Relaxed structures: Fm-3m TiN(100) on I4/mmm WSi2(001)

9 cells of TiN(100) on 8 of WSi2(001), with [01-1] along [110]; the film is strained by +0.9% and +0.9% in the plane and −0.1% along its normal. The learned potential PET-MAD placed the film on the substrate, for up to three pairs of terminations. DFT then relaxed up to 6 Å on each side of the interface, with the rest of the substrate held and the rest of the film rigid, and the same atoms of each slab alone.

The interface (54 N, 48 Si, 54 Ti and 24 W atoms), relaxed in r2SCAN+rVV10:
180
Lattice="6.4072 6.4072 0 -6.4072 6.4072 0 0 0 38.4" pbc="T T F"
Si -1.596 1.6 7.58
Si -4.8 4.804 7.58
Si -1.596 4.804 7.58
Si 1.607 4.804 7.58
Si -4.8 8.007 7.58
Si -1.596 8.007 7.58
Si 1.607 8.007 7.58
Si -1.596 11.211 7.58
W -3.201 3.203 8.857
W 0.003 3.203 8.857
W -6.405 6.407 8.857
W -3.201 6.407 8.857
W 0.003 6.407 8.857
W 3.206 6.407 8.857
W -3.201 9.61 8.857
W 0.003 9.61 8.857
Si -1.598 1.6 10.107
Si -4.802 4.804 10.107
Si -1.598 4.804 10.107
Si 1.605 4.804 10.107
Si -4.802 8.007 10.107
Si -1.598 8.007 10.107
Si 1.605 8.007 10.107
Si -1.598 11.211 10.107
Si -3.202 3.203 11.412
Si 0.001 3.203 11.412
Si -6.406 6.406 11.412
Si -3.202 6.406 11.412
Si 0.001 6.406 11.412
Si 3.205 6.406 11.412
Si -3.202 9.61 11.412
Si 0.001 9.61 11.412
W -1.602 1.602 12.702
W 1.602 1.602 12.702
W -4.805 4.805 12.702
W -1.602 4.805 12.702
W 1.602 4.805 12.702
W 4.805 4.805 12.702
W -1.602 8.009 12.702
W 1.602 8.009 12.702
Si 0.001 0.001 13.997
Si 0.001 3.202 13.996
Si 3.202 3.202 13.997
Si -3.205 6.408 13.997
Si 0.001 6.409 14.013
Si 3.202 6.408 14.013
Si 0.001 9.61 14.014
Si 3.202 9.61 14.013
Si -1.584 1.602 15.318
Si 1.602 1.601 15.281
Si -4.806 4.824 15.319
Si -1.601 4.804 15.31
Si 1.601 4.788 15.318
Si 4.805 4.805 15.31
Si -1.621 8.009 15.318
Si 1.601 8.009 15.36
W 0.021 0.022 16.523
W 0.022 3.181 16.522
W 3.18 3.182 16.523
W -3.225 6.428 16.524
W -3.175 3.232 16.639
W -0.028 6.378 16.639
W 3.231 6.379 16.638
W -0.029 9.639 16.64
Si -1.6 4.803 17.835
Si 4.804 4.806 17.835
Si -1.597 1.603 17.857
Si -4.807 4.81 17.858
Si 1.6 4.8 17.857
Si -4.804 8.006 17.932
Si -1.608 8.01 17.858
Si 1.6 8.01 17.871
N -4.802 8.002 19.767
Ti -0.605 1.594 20.282
Ti -2.654 3.741 20.288
N -0.504 3.703 20.314
Ti 1.606 3.804 20.282
Ti -4.801 5.79 20.282
N -2.692 5.892 20.314
Ti -0.542 5.853 20.288
Ti 3.754 5.853 20.289
Ti -2.591 8.001 20.282
N -2.692 10.11 20.314
Ti -0.542 10.148 20.287
N -0.503 12.299 20.314
N 1.606 5.899 20.369
N -0.496 8 20.369
Ti 1.606 8 20.402
N 3.707 8 20.369
N 1.606 10.103 20.37
N -0.516 1.593 22.361
N -2.665 3.73 22.355
Ti -0.523 3.723 22.39
N 1.606 3.715 22.361
Ti 1.606 5.806 22.413
N -4.801 5.879 22.362
Ti -2.671 5.871 22.39
N -0.531 5.864 22.355
N 3.742 5.864 22.356
N -2.679 8.001 22.362
Ti -0.588 8.001 22.413
N 1.606 8.001 22.447
Ti 3.8 8.001 22.413
Ti -2.672 10.13 22.39
N -0.531 10.137 22.354
Ti 1.606 10.195 22.413
Ti -0.524 12.278 22.39
Ti -4.801 8.001 22.483
Ti -0.541 1.593 24.491
Ti -2.669 3.725 24.499
N -0.531 3.73 24.504
Ti 1.606 3.74 24.491
Ti -4.801 5.853 24.491
N -2.664 5.864 24.505
Ti -0.525 5.869 24.499
N 1.606 5.87 24.514
Ti 3.738 5.869 24.499
N -4.801 8 24.499
Ti -2.654 8 24.491
N -0.524 8.001 24.514
Ti 1.606 8.001 24.49
N 3.736 8.001 24.514
N -2.664 10.138 24.504
Ti -0.526 10.132 24.499
N 1.606 10.131 24.514
N -0.531 12.271 24.505
N -0.529 1.592 26.578
N -2.664 3.728 26.578
Ti -0.531 3.729 26.607
N 1.607 3.728 26.578
N -4.8 5.864 26.578
Ti -2.667 5.865 26.607
N -0.529 5.864 26.578
Ti 1.605 5.864 26.607
N 3.743 5.864 26.578
Ti -4.803 8 26.607
N -2.664 7.999 26.578
Ti -0.531 8 26.607
N 1.607 7.999 26.578
Ti 3.74 8 26.607
Ti -2.667 10.136 26.607
N -0.529 10.135 26.578
Ti 1.605 10.136 26.607
Ti -0.531 12.272 26.607
Ti -0.53 1.591 28.681
Ti -2.666 3.727 28.681
N -0.529 3.726 28.701
Ti 1.605 3.727 28.681
Ti -4.802 5.862 28.681
N -2.665 5.862 28.701
Ti -0.53 5.862 28.681
N 1.607 5.862 28.701
Ti 3.741 5.862 28.681
N -4.8 7.998 28.701
Ti -2.666 7.998 28.681
N -0.529 7.998 28.701
Ti 1.605 7.998 28.681
N 3.743 7.998 28.701
N -2.665 10.134 28.701
Ti -0.53 10.134 28.681
N 1.607 10.134 28.701
N -0.529 12.269 28.701
Ti -0.528 3.726 30.673
Ti -2.664 5.862 30.673
Ti 1.607 5.862 30.673
Ti -4.8 7.997 30.673
Ti -0.528 7.997 30.673
Ti 3.743 7.997 30.673
Ti -2.664 10.133 30.673
Ti 1.607 10.133 30.673
Ti -0.528 12.269 30.673
N -0.527 1.593 30.845
N -2.663 3.728 30.845
N 1.608 3.728 30.845
N -4.799 5.864 30.845
N -0.527 5.864 30.845
N 3.744 5.864 30.845
N -2.663 8 30.845
N 1.608 8 30.845
N -0.527 10.136 30.845

The strained slab of Fm-3m TiN(100) alone (54 N and 54 Ti atoms), relaxed in r2SCAN+rVV10:
108
Lattice="6.4072 6.4072 0 -6.4072 6.4072 0 0 0 24" pbc="T T F"
N -0.525 3.73 6.726
N -2.661 5.866 6.726
N 1.611 5.866 6.726
N -4.797 8.001 6.726
N -0.525 8.002 6.726
N 3.746 8.001 6.726
N -2.661 10.137 6.726
N 1.611 10.137 6.726
N -0.525 12.273 6.726
Ti -0.525 1.594 6.887
Ti -2.661 3.73 6.887
Ti 1.611 3.73 6.887
Ti -4.797 5.866 6.887
Ti -0.525 5.866 6.887
Ti 3.746 5.866 6.887
Ti -2.661 8.001 6.887
Ti 1.611 8.002 6.887
Ti -0.525 10.137 6.887
N -0.525 1.595 8.844
N -2.661 3.73 8.844
N 1.611 3.73 8.844
N -4.797 5.866 8.844
N -0.525 5.866 8.844
N 3.746 5.866 8.844
N -2.661 8.002 8.844
N 1.611 8.002 8.844
N -0.525 10.137 8.844
Ti -0.525 3.73 8.906
Ti -2.661 5.866 8.906
Ti 1.611 5.866 8.906
Ti -4.797 8.001 8.906
Ti -0.525 8.002 8.906
Ti 3.747 8.001 8.906
Ti -2.661 10.138 8.906
Ti 1.611 10.138 8.906
Ti -0.525 12.273 8.906
Ti -0.525 1.595 10.945
Ti -2.661 3.73 10.945
Ti 1.611 3.73 10.945
Ti -4.796 5.866 10.945
Ti -0.525 5.866 10.945
Ti 3.747 5.866 10.945
Ti -2.66 8.002 10.945
Ti 1.611 8.002 10.945
Ti -0.525 10.137 10.945
N -0.525 3.73 10.985
N -2.661 5.866 10.985
N 1.611 5.866 10.985
N -4.796 8.002 10.985
N -0.525 8.002 10.985
N 3.747 8.002 10.985
N -2.661 10.138 10.985
N 1.611 10.138 10.985
N -0.525 12.273 10.985
N -0.524 1.594 13.041
N -2.659 3.73 13.041
N 1.612 3.73 13.041
N -4.795 5.865 13.041
N -0.524 5.865 13.041
N 3.748 5.865 13.041
N -2.659 8.001 13.041
N 1.612 8.001 13.041
N -0.524 10.137 13.041
Ti -0.526 3.73 13.069
Ti -2.662 5.866 13.069
Ti 1.61 5.866 13.069
Ti -4.797 8.002 13.069
Ti -0.526 8.002 13.069
Ti 3.746 8.002 13.069
Ti -2.662 10.138 13.069
Ti 1.61 10.138 13.069
Ti -0.526 12.273 13.069
Ti -0.525 1.593 15.144
Ti -2.661 3.728 15.144
Ti 1.611 3.728 15.144
Ti -4.797 5.864 15.144
Ti -0.525 5.864 15.144
Ti 3.746 5.864 15.144
Ti -2.661 8 15.144
Ti 1.611 8 15.144
Ti -0.525 10.136 15.144
N -0.524 3.728 15.163
N -2.659 5.864 15.163
N 1.612 5.864 15.163
N -4.795 8 15.163
N -0.524 8 15.163
N 3.748 8 15.163
N -2.659 10.135 15.163
N 1.612 10.135 15.163
N -0.524 12.271 15.163
Ti -0.523 3.728 17.135
Ti -2.659 5.863 17.135
Ti 1.613 5.863 17.135
Ti -4.795 7.999 17.135
Ti -0.523 7.999 17.135
Ti 3.748 7.999 17.135
Ti -2.659 10.135 17.135
Ti 1.613 10.135 17.135
Ti -0.523 12.27 17.135
N -0.522 1.594 17.308
N -2.658 3.73 17.308
N 1.614 3.73 17.308
N -4.794 5.866 17.308
N -0.522 5.866 17.308
N 3.749 5.866 17.308
N -2.658 8.002 17.308
N 1.614 8.002 17.308
N -0.522 10.137 17.308
